Relaxed structures: P-4m2 AlInP2(112) [zincblende (110)] on Fd-3m Mg2GeO4(110)

1 cell of AlInP2(112) on 1 of Mg2GeO4(110), with [1-10] along [1-10]; the film is strained by +2.8% and +2.5% in the plane and −1.6% along its normal. The learned potential PET-MAD placed the film on the substrate, for up to three pairs of terminations. DFT then relaxed up to 6 Å on each side of the interface, with the rest of the substrate held and the rest of the film rigid, and the same atoms of each slab alone.

The interface (9 Al, 14 Ge, 9 In, 28 Mg, 56 O and 18 P atoms), relaxed in r2SCAN+rVV10:
134
Lattice="5.813 0 0 0 8.2208 0 0 0 50.4" pbc="T T F"
O 2.907 1.043 6.507
Mg 2.905 7.395 6.534
O 2.904 5.51 6.596
Ge 2.905 2.056 7.889
Mg 1.589 5.014 7.909
Mg 4.221 5.012 7.908
O 1.411 7.191 7.911
O 4.403 7.188 7.909
O 1.477 3.071 7.992
O 4.332 3.071 7.994
Ge 0 8.011 8.379
Mg 5.812 3.098 9.287
O 5.811 5.191 9.314
O 2.906 0.982 9.422
Mg 2.905 7.173 9.419
O -0.001 1.071 9.498
O 2.906 5.163 9.467
O 1.418 7.195 10.832
O 4.393 7.195 10.832
Mg 1.488 1.073 10.889
Mg 4.324 1.074 10.889
O 1.438 3.105 10.882
O 4.374 3.105 10.882
Ge 2.906 4.101 10.873
Ge 5.811 6.112 10.856
O 0 1.03 12.324
O 2.907 1.026 12.324
Mg 0 3.083 12.327
O 0 5.136 12.33
O 2.907 5.14 12.33
Mg 2.907 7.193 12.327
Ge 0 0 13.78
Ge 2.907 2.055 13.78
O 1.45 3.085 13.78
O 4.362 3.085 13.78
Mg 1.453 5.138 13.78
Mg 4.36 5.138 13.78
O 1.456 7.191 13.78
O 4.357 7.191 13.78
O 0 1.03 15.236
O 2.907 1.026 15.236
Mg 0 3.083 15.234
O 0 5.136 15.231
O 2.907 5.14 15.231
Mg 2.907 7.193 15.234
Mg 1.453 1.028 16.687
Mg 4.36 1.028 16.687
O 1.45 3.081 16.687
O 4.362 3.081 16.687
Ge 2.907 4.11 16.687
Ge 0 6.166 16.687
O 1.456 7.195 16.687
O 4.357 7.195 16.687
O 0 1.03 18.137
O 2.907 1.026 18.137
Mg 0 3.083 18.14
O 0 5.136 18.143
O 2.907 5.14 18.143
Mg 2.907 7.193 18.14
Ge 0 0 19.593
Ge 2.907 2.055 19.593
O 1.45 3.085 19.593
O 4.362 3.085 19.593
Mg 1.453 5.138 19.593
Mg 4.36 5.138 19.593
O 1.456 7.191 19.593
O 4.357 7.191 19.593
O 0 1.03 21.049
O 2.907 1.026 21.049
Mg 0 3.083 21.047
O 0 5.136 21.044
O 2.907 5.14 21.044
Mg 2.907 7.193 21.047
Mg 1.44 1.024 22.51
Mg 4.367 1.033 22.495
O 1.448 3.085 22.538
O 4.369 3.082 22.497
Ge 2.915 4.099 22.487
Ge 5.811 6.151 22.509
O 1.441 7.19 22.473
O 4.373 7.196 22.482
O 2.911 1.01 23.902
O 2.898 5.13 23.933
Mg 2.917 7.153 23.879
O 5.791 1.043 24.041
O 5.78 5.161 23.993
Mg 5.807 3.095 24.058
Ge 2.959 2.151 25.261
O 4.337 3.171 25.345
Mg 1.458 5.146 25.328
O 1.446 7.206 25.274
O 4.337 7.158 25.367
O 1.485 3.118 25.492
Mg 4.247 5.113 25.549
Ge 5.794 8.171 25.459
Mg 2.906 7.587 26.645
O 2.921 1.272 26.779
O 2.666 5.606 26.884
P 0.264 0.066 27.831
In 1.31 2.411 27.835
P 5.623 4.483 27.896
Al 1.596 5.845 28.251
In 4.338 0.43 29.758
P 2.899 2.539 29.903
Al 4.405 4.425 29.909
P 3.051 6.414 29.974
Al 1.506 2.395 31.841
P 0.077 4.344 31.786
P 0.019 0.471 31.869
In 1.409 6.54 31.9
P 2.961 2.312 33.743
Al 4.399 0.36 33.823
In 4.364 4.47 33.823
P 2.96 6.629 33.902
P 0.055 0.268 35.716
In 1.457 2.427 35.796
Al 1.492 6.537 35.797
P 0.054 4.585 35.876
P 2.961 6.445 37.689
In 4.364 0.383 37.77
P 2.96 2.542 37.849
Al 4.399 4.493 37.77
Al 1.48 2.453 39.718
P 0.017 4.399 39.684
In 1.434 6.549 39.712
P 0.035 0.494 39.838
P 2.969 2.357 41.625
Al 4.379 0.391 41.766
In 4.359 4.519 41.807
P 2.948 6.663 41.796
Al 1.073 6.602 43.215
In 1.067 2.425 43.271
P 5.641 0.285 43.774
P 0.015 4.628 43.909

The strained slab of P-4m2 AlInP2(112) [zincblende (110)] alone (9 Al, 9 In and 18 P atoms), relaxed in r2SCAN+rVV10:
36
Lattice="5.813 0 0 0 8.2208 0 0 0 30.24" pbc="T T F"
P 0.038 0.217 6.998
P 5.651 4.577 7.129
In 1.08 2.432 7.625
Al 1.092 6.472 7.717
In 4.38 0.345 9.092
Al 4.406 4.454 9.145
P 2.977 6.408 9.12
P 2.982 2.5 9.285
P 0.054 4.362 11.083
P 0.031 0.457 11.228
Al 1.496 2.4 11.192
In 1.451 6.531 11.196
Al 4.412 0.358 13.148
P 2.974 2.31 13.067
In 4.377 4.468 13.147
P 2.973 6.627 13.227
P 0.068 0.266 15.04
In 1.47 2.424 15.121
Al 1.506 6.535 15.121
P 0.067 4.583 15.2
P 2.974 6.443 17.014
In 4.377 0.381 17.094
Al 4.412 4.491 17.094
P 2.973 2.539 17.174
Al 1.493 2.451 19.043
P 0.03 4.396 19.008
In 1.447 6.547 19.036
P 0.048 0.491 19.162
P 2.982 2.354 20.949
Al 4.393 0.389 21.091
In 4.372 4.517 21.131
P 2.961 6.661 21.12
Al 1.086 6.6 22.539
In 1.08 2.423 22.596
P 5.654 0.283 23.099
P 0.028 4.625 23.233

The interface (9 Al, 14 Ge, 9 In, 28 Mg, 56 O and 18 P atoms), relaxed in r2SCAN+rVV10:
134
Lattice="5.813 0 0 0 8.2208 0 0 0 51.2" pbc="T T F"
O 5.524 0.49 6.598
Mg 3.732 8.115 6.67
O 2.497 1.212 6.93
Ge 0.138 8.104 8.132
O 1.515 7.002 8.197
O 4.389 6.987 8.181
Ge 2.799 2.208 8.271
O 4.234 3.234 8.267
O 1.434 3.309 8.322
Mg 4.329 5.1 8.608
Mg 1.44 5.15 8.666
O 0.042 0.932 9.605
Mg 5.754 2.958 9.554
Mg 2.935 7.283 9.645
O 2.915 1.078 9.724
O 5.776 5.124 9.867
O 2.908 5.2 9.897
Mg 1.46 1.031 11.164
Mg 4.362 1.029 11.169
O 1.438 3.066 11.197
O 4.372 3.061 11.19
O 1.457 7.21 11.191
O 4.354 7.224 11.193
Ge 2.903 4.057 11.258
Ge 5.807 6.214 11.261
O 0 1.03 12.655
O 2.907 1.026 12.655
Mg 0 3.083 12.658
O 0 5.136 12.661
O 2.907 5.14 12.661
Mg 2.907 7.193 12.658
Ge 0 0 14.111
Ge 2.907 2.055 14.111
O 1.45 3.085 14.111
O 4.362 3.085 14.111
Mg 1.453 5.138 14.111
Mg 4.36 5.138 14.111
O 1.456 7.191 14.111
O 4.357 7.191 14.111
O 0 1.03 15.567
O 2.907 1.026 15.567
Mg 0 3.083 15.565
O 0 5.136 15.562
O 2.907 5.14 15.562
Mg 2.907 7.193 15.565
Mg 1.453 1.028 17.018
Mg 4.36 1.028 17.018
O 1.45 3.081 17.018
O 4.362 3.081 17.018
Ge 2.907 4.11 17.018
Ge 0 6.166 17.018
O 1.456 7.195 17.018
O 4.357 7.195 17.018
O 0 1.03 18.468
O 2.907 1.026 18.468
Mg 0 3.083 18.471
O 0 5.136 18.474
O 2.907 5.14 18.474
Mg 2.907 7.193 18.471
Ge 0 0 19.924
Ge 2.907 2.055 19.924
O 1.45 3.085 19.924
O 4.362 3.085 19.924
Mg 1.453 5.138 19.924
Mg 4.36 5.138 19.924
O 1.456 7.191 19.924
O 4.357 7.191 19.924
O 0 1.03 21.38
O 2.907 1.026 21.38
Mg 0 3.083 21.378
O 0 5.136 21.375
O 2.907 5.14 21.375
Mg 2.907 7.193 21.378
Mg 1.456 1.035 22.838
Mg 4.361 1.032 22.838
O 1.453 3.077 22.839
O 4.363 3.08 22.839
Ge 2.907 4.103 22.824
Ge 0.004 6.182 22.802
O 1.453 7.211 22.831
O 4.362 7.202 22.821
O 0.019 5.151 24.244
O 0.002 1.014 24.344
O 2.909 1.024 24.315
O 2.888 5.15 24.272
Mg 2.901 7.195 24.307
Mg 0.023 3.061 24.382
Ge 2.945 2.222 25.634
Mg 4.389 5.171 25.612
O 1.498 3.149 25.727
O 4.349 3.217 25.676
Mg 1.407 5.104 25.701
O 1.478 7.114 25.724
O 4.337 7.128 25.677
Ge 5.776 8.078 25.684
O 3.083 1.375 27.236
O 0.229 0.356 27.368
Mg 2.123 7.868 27.488
In 5.494 4.448 28.223
P 3.866 2.115 28.637
P 3.606 6.349 28.719
Al 5.06 0.059 28.851
In 2.15 2.24 30.548
P 0.715 4.342 30.618
Al 2.256 6.216 30.634
P 0.867 8.214 30.568
Al 5.125 4.226 32.55
P 3.713 6.183 32.518
In 5.081 0.136 32.569
P 3.675 2.286 32.611
Al 2.22 2.187 34.533
P 0.783 4.139 34.452
In 2.185 6.297 34.532
P 0.781 0.235 34.612
P 3.689 2.095 36.426
Al 5.127 0.143 36.506
In 5.092 4.253 36.506
P 3.688 6.412 36.585
P 0.783 0.051 38.399
In 2.185 2.21 38.479
Al 2.22 6.32 38.48
P 0.781 4.368 38.559
In 5.069 0.155 40.422
Al 5.114 4.28 40.428
P 3.652 6.226 40.394
P 3.669 2.321 40.548
P 0.791 4.184 42.335
P 0.769 0.269 42.505
Al 2.201 2.218 42.476
In 2.18 6.346 42.517
Al 4.707 0.208 43.924
In 4.702 4.252 43.981
P 3.462 2.112 44.484
P 3.649 6.455 44.619
